Relaxed structures: R-3c GaF3(10-14) on Fm-3m BaSe(100)

2 cells of GaF3(10-14) on 3 of BaSe(100), with [1-210] along [011]; the film is strained by −1.3% and −3.2% in the plane and +1.8% along its normal. The learned potential PET-MAD placed the film on the substrate, for up to three pairs of terminations. DFT then relaxed up to 6 Å on each side of the interface, with the rest of the substrate held and the rest of the film rigid, and the same atoms of each slab alone.

The strained slab of R-3c GaF3(10-14) alone (84 F and 28 Ga atoms), relaxed in r2SCAN+rVV10:
112
Lattice="4.6734 0 0 0 14.0203 0 0 0 32" pbc="T T F"
F 1.338 2.373 6.826
F 3.465 5.873 6.815
F 1.341 9.385 6.826
F 3.468 12.882 6.813
F 1.704 0.16 8.219
Ga 2.318 1.944 8.188
F 3.111 3.664 8.225
Ga 2.497 5.449 8.185
F 1.703 7.173 8.219
Ga 2.321 8.956 8.188
F 3.117 10.675 8.224
Ga 2.499 12.457 8.183
F 3.893 1.344 9.034
F 0.922 4.851 9.033
F 3.897 8.355 9.034
F 0.924 11.86 9.03
F 1.542 2.279 9.857
F 3.274 5.787 9.854
F 1.545 9.29 9.858
F 3.279 12.795 9.851
Ga 0.04 1.629 10.749
Ga 0.101 5.137 10.75
Ga 0.043 8.638 10.75
Ga 0.106 12.146 10.747
F 4.055 3.397 10.759
F 0.765 6.902 10.764
F 4.06 10.405 10.757
F 0.764 13.913 10.762
F 3.223 1.02 11.694
F 1.59 4.525 11.698
F 3.228 8.031 11.697
F 1.597 11.538 11.693
F 0.89 1.95 12.423
F 3.919 5.46 12.42
F 0.89 8.96 12.423
F 3.92 12.465 12.416
Ga 2.408 1.357 13.367
F 3.092 3.109 13.365
Ga 2.408 4.862 13.367
F 1.724 6.614 13.368
Ga 2.408 8.367 13.367
F 3.092 10.119 13.365
Ga 2.408 11.872 13.367
F 1.724 13.624 13.368
F 3.919 0.772 14.327
F 0.898 4.277 14.326
F 3.919 7.783 14.327
F 0.898 11.287 14.326
F 1.58 1.679 15.043
F 3.234 5.181 15.044
F 1.58 8.689 15.043
F 3.234 12.191 15.044
Ga 0.071 1.094 16.003
F 4.061 2.847 16.003
Ga 0.072 4.599 16.003
F 0.755 6.352 16.001
Ga 0.071 8.104 16.003
F 4.061 9.857 16.003
Ga 0.072 11.61 16.003
F 0.755 13.362 16.001
F 3.235 0.51 16.962
F 1.582 4.015 16.962
F 3.235 7.52 16.962
F 1.582 11.025 16.962
F 0.897 1.413 17.679
F 3.917 4.921 17.678
F 0.897 8.424 17.679
F 3.917 11.931 17.678
Ga 2.408 0.832 18.638
F 3.092 2.585 18.636
Ga 2.408 4.337 18.638
F 1.724 6.09 18.638
Ga 2.408 7.842 18.638
F 3.092 9.595 18.636
Ga 2.408 11.347 18.638
F 1.724 13.1 18.638
F 3.919 0.248 19.598
F 0.898 3.753 19.597
F 3.919 7.258 19.598
F 0.898 10.763 19.597
F 1.594 1.168 20.317
F 3.223 4.672 20.316
F 1.594 8.178 20.317
F 3.223 11.682 20.316
Ga 0.103 0.57 21.268
F 4.058 2.308 21.253
Ga 0.04 4.075 21.266
F 0.76 5.813 21.253
Ga 0.103 7.58 21.268
F 4.058 9.319 21.253
Ga 0.04 11.086 21.266
F 0.76 12.823 21.253
F 1.533 3.424 22.175
F 3.285 6.932 22.181
F 1.533 10.434 22.175
F 3.285 13.942 22.181
F 0.927 0.864 22.981
F 3.891 4.37 22.979
F 0.927 7.874 22.981
F 3.891 11.38 22.979
Ga 2.487 0.271 23.846
F 3.122 2.048 23.785
Ga 2.329 3.772 23.841
F 1.7 5.552 23.787
Ga 2.487 7.281 23.846
F 3.122 9.058 23.785
Ga 2.329 10.782 23.841
F 1.7 12.562 23.787
F 1.391 3.355 25.236
F 1.391 10.365 25.236
F 3.405 6.871 25.255
F 3.405 13.881 25.255
